Relaxed structures from a DFT study of SiF3 adsorbed on Ir(211)

They can include metastable forms and reference structures, such as a clean host or a free molecule. Learned potentials proposed many of the starting structures, and made any amorphous part.

A slab (F3Ir72Si), relaxed in rev-vdW-DF2 with the first 36 atoms held:
76
Lattice="10.5678 0 0 -2.1136 10.3543 0 0 0 25" pbc="T T F"
Ir 9.511 0.863 6
Ir 7.397 2.589 6
Ir 5.284 4.314 6
Ir 3.17 6.04 6
Ir 1.057 7.766 6
Ir -1.057 9.492 6
Ir 3.523 0 6.788
Ir 1.409 1.726 6.788
Ir -0.705 3.451 6.788
Ir 7.75 5.177 6.788
Ir 5.636 6.903 6.788
Ir 3.523 8.629 6.788
Ir 5.988 0.863 7.575
Ir 3.875 2.589 7.575
Ir 1.761 4.314 7.575
Ir -0.352 6.04 7.575
Ir 8.102 7.766 7.575
Ir 5.988 9.492 7.575
Ir 0 0 8.363
Ir 8.454 1.726 8.363
Ir 6.341 3.451 8.363
Ir 4.227 5.177 8.363
Ir 2.114 6.903 8.363
Ir 0 8.629 8.363
Ir 2.466 0.863 9.151
Ir 0.352 2.589 9.151
Ir 8.806 4.314 9.151
Ir 6.693 6.04 9.151
Ir 4.579 7.766 9.151
Ir 2.466 9.492 9.151
Ir 7.045 0 9.938
Ir 4.932 1.726 9.938
Ir 2.818 3.451 9.938
Ir 0.705 5.177 9.938
Ir -1.409 6.903 9.938
Ir 7.045 8.629 9.938
Ir 9.495 0.843 10.717
Ir 7.384 2.571 10.72
Ir 5.268 4.296 10.72
Ir 3.152 6.021 10.716
Ir 1.041 7.747 10.719
Ir -1.072 9.473 10.719
Ir 1.387 1.698 11.457
Ir 9.844 3.426 11.454
Ir 7.728 5.151 11.453
Ir 5.614 6.88 11.457
Ir 3.499 8.604 11.457
Ir 1.39 10.331 11.456
Ir 5.999 0.872 12.249
Ir 3.875 2.6 12.261
Ir 1.779 4.308 12.278
Ir -0.346 6.047 12.257
Ir 8.108 7.771 12.255
Ir 5.985 9.505 12.263
Ir 8.458 1.729 13.15
Ir 6.336 3.446 13.146
Ir 4.236 5.189 13.135
Ir 2.113 6.899 13.144
Ir 0 8.632 13.148
Ir 8.449 10.353 13.147
Ir 2.448 0.846 13.778
Ir 0.335 2.573 13.774
Ir 8.789 4.305 13.773
Ir 6.686 6.028 13.775
Ir 4.566 7.758 13.778
Ir 2.454 9.472 13.776
Ir 4.864 1.645 14.526
Ir 2.756 3.41 14.516
Ir 0.63 5.106 14.498
Ir 9.099 6.832 14.503
Ir 6.983 8.555 14.499
Ir 4.873 10.287 14.504
Si 4.891 2.612 16.641
F 3.514 3.466 16.939
F 6.046 3.684 16.917
F 4.949 1.582 17.861

A slab (F3Ir72Si), relaxed in rev-vdW-DF2 with the first 36 atoms held:
76
Lattice="10.5678 0 0 -2.1136 10.3543 0 0 0 25" pbc="T T F"
Ir 9.511 0.863 6
Ir 7.397 2.589 6
Ir 5.284 4.314 6
Ir 3.17 6.04 6
Ir 1.057 7.766 6
Ir -1.057 9.492 6
Ir 3.523 0 6.788
Ir 1.409 1.726 6.788
Ir -0.705 3.451 6.788
Ir 7.75 5.177 6.788
Ir 5.636 6.903 6.788
Ir 3.523 8.629 6.788
Ir 5.988 0.863 7.575
Ir 3.875 2.589 7.575
Ir 1.761 4.314 7.575
Ir -0.352 6.04 7.575
Ir 8.102 7.766 7.575
Ir 5.988 9.492 7.575
Ir 0 0 8.363
Ir 8.454 1.726 8.363
Ir 6.341 3.451 8.363
Ir 4.227 5.177 8.363
Ir 2.114 6.903 8.363
Ir 0 8.629 8.363
Ir 2.466 0.863 9.151
Ir 0.352 2.589 9.151
Ir 8.806 4.314 9.151
Ir 6.693 6.04 9.151
Ir 4.579 7.766 9.151
Ir 2.466 9.492 9.151
Ir 7.045 0 9.938
Ir 4.932 1.726 9.938
Ir 2.818 3.451 9.938
Ir 0.705 5.177 9.938
Ir -1.409 6.903 9.938
Ir 7.045 8.629 9.938
Ir 9.498 0.845 10.72
Ir 7.382 2.57 10.72
Ir 5.266 4.295 10.716
Ir 3.155 6.021 10.719
Ir 1.042 7.747 10.719
Ir -1.073 9.472 10.717
Ir 1.39 1.701 11.454
Ir 9.842 3.426 11.453
Ir 7.727 5.154 11.457
Ir 5.613 6.879 11.457
Ir 3.503 8.605 11.456
Ir 1.387 10.326 11.458
Ir 5.999 9.501 12.249
Ir 5.988 0.874 12.261
Ir 3.893 2.582 12.28
Ir 1.768 4.321 12.257
Ir -0.346 6.046 12.255
Ir 8.099 7.779 12.264
Ir 0.004 0.004 13.15
Ir 8.449 1.72 13.147
Ir 6.35 3.463 13.135
Ir 4.227 5.174 13.145
Ir 2.113 6.906 13.148
Ir -0.005 8.627 13.147
Ir 2.448 0.848 13.774
Ir 0.334 2.579 13.774
Ir 8.8 4.303 13.775
Ir 6.68 6.032 13.778
Ir 4.567 7.747 13.776
Ir 2.447 9.474 13.777
Ir 4.87 1.684 14.517
Ir 2.743 3.381 14.498
Ir 0.645 5.106 14.503
Ir 9.096 6.829 14.499
Ir 6.986 8.561 14.504
Ir 4.863 10.273 14.527
Si 6.968 0.851 16.657
F 5.583 1.703 16.94
F 8.116 1.919 16.971
F 4.887 10.16 17.863

A slab (F3Ir72Si), relaxed in rev-vdW-DF2 with the first 36 atoms held:
76
Lattice="10.5678 0 0 -2.1136 10.3543 0 0 0 25" pbc="T T F"
Ir 9.511 0.863 6
Ir 7.397 2.589 6
Ir 5.284 4.314 6
Ir 3.17 6.04 6
Ir 1.057 7.766 6
Ir -1.057 9.492 6
Ir 3.523 0 6.788
Ir 1.409 1.726 6.788
Ir -0.705 3.451 6.788
Ir 7.75 5.177 6.788
Ir 5.636 6.903 6.788
Ir 3.523 8.629 6.788
Ir 5.988 0.863 7.575
Ir 3.875 2.589 7.575
Ir 1.761 4.314 7.575
Ir -0.352 6.04 7.575
Ir 8.102 7.766 7.575
Ir 5.988 9.492 7.575
Ir 0 0 8.363
Ir 8.454 1.726 8.363
Ir 6.341 3.451 8.363
Ir 4.227 5.177 8.363
Ir 2.114 6.903 8.363
Ir 0 8.629 8.363
Ir 2.466 0.863 9.151
Ir 0.352 2.589 9.151
Ir 8.806 4.314 9.151
Ir 6.693 6.04 9.151
Ir 4.579 7.766 9.151
Ir 2.466 9.492 9.151
Ir 7.045 0 9.938
Ir 4.932 1.726 9.938
Ir 2.818 3.451 9.938
Ir 0.705 5.177 9.938
Ir -1.409 6.903 9.938
Ir 7.045 8.629 9.938
Ir 9.496 0.844 10.719
Ir 7.381 2.569 10.717
Ir 5.27 4.296 10.72
Ir 3.154 6.021 10.72
Ir 1.038 7.747 10.716
Ir -1.072 9.473 10.719
Ir 1.39 1.702 11.456
Ir 9.841 3.423 11.458
Ir 7.731 5.152 11.454
Ir 5.614 6.877 11.453
Ir 3.5 8.606 11.457
Ir 1.386 10.33 11.457
Ir 3.886 2.598 12.248
Ir 5.985 0.876 12.263
Ir 1.761 4.326 12.261
Ir -0.334 6.033 12.279
Ir 8.108 7.772 12.257
Ir 5.994 9.497 12.255
Ir 0 0.004 13.148
Ir 8.449 1.724 13.147
Ir 6.345 3.455 13.15
Ir 4.222 5.172 13.146
Ir 2.123 6.915 13.134
Ir 0 8.625 13.144
Ir 2.453 0.844 13.776
Ir 0.334 2.571 13.777
Ir 8.789 4.299 13.774
Ir 6.675 6.03 13.773
Ir 4.573 7.754 13.775
Ir 2.453 9.483 13.778
Ir 4.872 1.658 14.504
Ir 2.749 3.37 14.526
Ir 0.643 5.136 14.517
Ir 9.084 6.832 14.498
Ir 6.985 8.558 14.503
Ir 4.869 10.281 14.498
Si 2.754 4.307 16.655
F 1.377 5.168 16.94
F 3.911 5.367 16.965
F 2.781 3.261 17.862

A slab (F3Ir72Si), relaxed in rev-vdW-DF2 with the first 36 atoms held:
76
Lattice="10.5678 0 0 -2.1136 10.3543 0 0 0 25" pbc="T T F"
Ir 9.511 0.863 6
Ir 7.397 2.589 6
Ir 5.284 4.314 6
Ir 3.17 6.04 6
Ir 1.057 7.766 6
Ir -1.057 9.492 6
Ir 3.523 0 6.788
Ir 1.409 1.726 6.788
Ir -0.705 3.451 6.788
Ir 7.75 5.177 6.788
Ir 5.636 6.903 6.788
Ir 3.523 8.629 6.788
Ir 5.988 0.863 7.575
Ir 3.875 2.589 7.575
Ir 1.761 4.314 7.575
Ir -0.352 6.04 7.575
Ir 8.102 7.766 7.575
Ir 5.988 9.492 7.575
Ir 0 0 8.363
Ir 8.454 1.726 8.363
Ir 6.341 3.451 8.363
Ir 4.227 5.177 8.363
Ir 2.114 6.903 8.363
Ir 0 8.629 8.363
Ir 2.466 0.863 9.151
Ir 0.352 2.589 9.151
Ir 8.806 4.314 9.151
Ir 6.693 6.04 9.151
Ir 4.579 7.766 9.151
Ir 2.466 9.492 9.151
Ir 7.045 0 9.938
Ir 4.932 1.726 9.938
Ir 2.818 3.451 9.938
Ir 0.705 5.177 9.938
Ir -1.409 6.903 9.938
Ir 7.045 8.629 9.938
Ir 9.496 0.844 10.719
Ir 7.383 2.567 10.716
Ir 5.269 4.295 10.72
Ir 3.156 6.023 10.72
Ir 1.041 7.746 10.717
Ir -1.072 9.473 10.719
Ir 1.39 1.702 11.456
Ir 9.844 3.424 11.457
Ir 7.731 5.151 11.457
Ir 5.615 6.877 11.453
Ir 3.502 8.605 11.454
Ir 1.386 10.327 11.458
Ir 1.768 4.327 12.249
Ir 5.978 0.88 12.28
Ir 3.886 2.591 12.261
Ir -0.338 6.04 12.264
Ir 8.107 7.773 12.255
Ir 5.994 9.499 12.257
Ir 0.004 0.001 13.148
Ir 8.451 1.725 13.145
Ir 6.35 3.463 13.134
Ir 4.223 5.171 13.147
Ir 0 8.623 13.147
Ir 2.116 6.908 13.15
Ir 2.453 0.842 13.778
Ir 0.336 2.573 13.776
Ir 8.801 4.301 13.778
Ir 6.684 6.032 13.775
Ir 4.574 7.746 13.773
Ir 2.455 9.472 13.774
Ir 4.904 1.657 14.517
Ir 2.752 3.369 14.527
Ir 0.65 5.106 14.504
Ir 9.099 6.827 14.499
Ir 6.988 8.556 14.504
Ir 4.878 10.267 14.498
Si 3.679 3.566 16.65
F 4.785 2.378 16.939
F 4.505 4.904 16.945
F 2.656 3.41 17.866

A slab (F3Ir72Si), relaxed in rev-vdW-DF2 with the first 36 atoms held:
76
Lattice="10.5678 0 0 -2.1136 10.3543 0 0 0 25" pbc="T T F"
Ir 9.511 0.863 6
Ir 7.397 2.589 6
Ir 5.284 4.314 6
Ir 3.17 6.04 6
Ir 1.057 7.766 6
Ir -1.057 9.492 6
Ir 3.523 0 6.788
Ir 1.409 1.726 6.788
Ir -0.705 3.451 6.788
Ir 7.75 5.177 6.788
Ir 5.636 6.903 6.788
Ir 3.523 8.629 6.788
Ir 5.988 0.863 7.575
Ir 3.875 2.589 7.575
Ir 1.761 4.314 7.575
Ir -0.352 6.04 7.575
Ir 8.102 7.766 7.575
Ir 5.988 9.492 7.575
Ir 0 0 8.363
Ir 8.454 1.726 8.363
Ir 6.341 3.451 8.363
Ir 4.227 5.177 8.363
Ir 2.114 6.903 8.363
Ir 0 8.629 8.363
Ir 2.466 0.863 9.151
Ir 0.352 2.589 9.151
Ir 8.806 4.314 9.151
Ir 6.693 6.04 9.151
Ir 4.579 7.766 9.151
Ir 2.466 9.492 9.151
Ir 7.045 0 9.938
Ir 4.932 1.726 9.938
Ir 2.818 3.451 9.938
Ir 0.705 5.177 9.938
Ir -1.409 6.903 9.938
Ir 7.045 8.629 9.938
Ir 9.493 0.844 10.716
Ir 7.382 2.57 10.719
Ir 5.269 4.295 10.719
Ir 3.154 6.02 10.717
Ir 1.043 7.748 10.72
Ir -1.073 9.473 10.72
Ir 1.387 1.703 11.457
Ir 9.84 3.427 11.457
Ir 7.731 5.154 11.456
Ir 5.614 6.875 11.457
Ir 3.504 8.604 11.454
Ir 1.387 10.329 11.453
Ir -0.341 6.05 12.249
Ir 5.995 0.87 12.257
Ir 3.881 2.594 12.255
Ir 1.758 4.328 12.263
Ir 8.102 7.777 12.261
Ir 6.007 9.485 12.279
Ir 0.009 0.012 13.135
Ir 8.454 1.722 13.144
Ir 6.341 3.455 13.148
Ir 4.222 5.176 13.147
Ir 2.118 6.906 13.15
Ir -0.005 8.623 13.146
Ir 2.459 0.852 13.775
Ir 0.34 2.581 13.778
Ir 8.794 4.295 13.776
Ir 6.675 6.023 13.778
Ir 4.563 7.751 13.774
Ir 2.448 9.482 13.773
Ir 4.872 1.655 14.503
Ir 2.756 3.378 14.499
Ir 0.646 5.11 14.504
Ir 9.091 6.822 14.526
Ir 6.984 8.587 14.517
Ir 4.857 10.284 14.498
Si -1.454 7.785 16.643
F 7.732 8.63 16.944
F -0.304 8.861 16.921
F 9.178 6.752 17.861
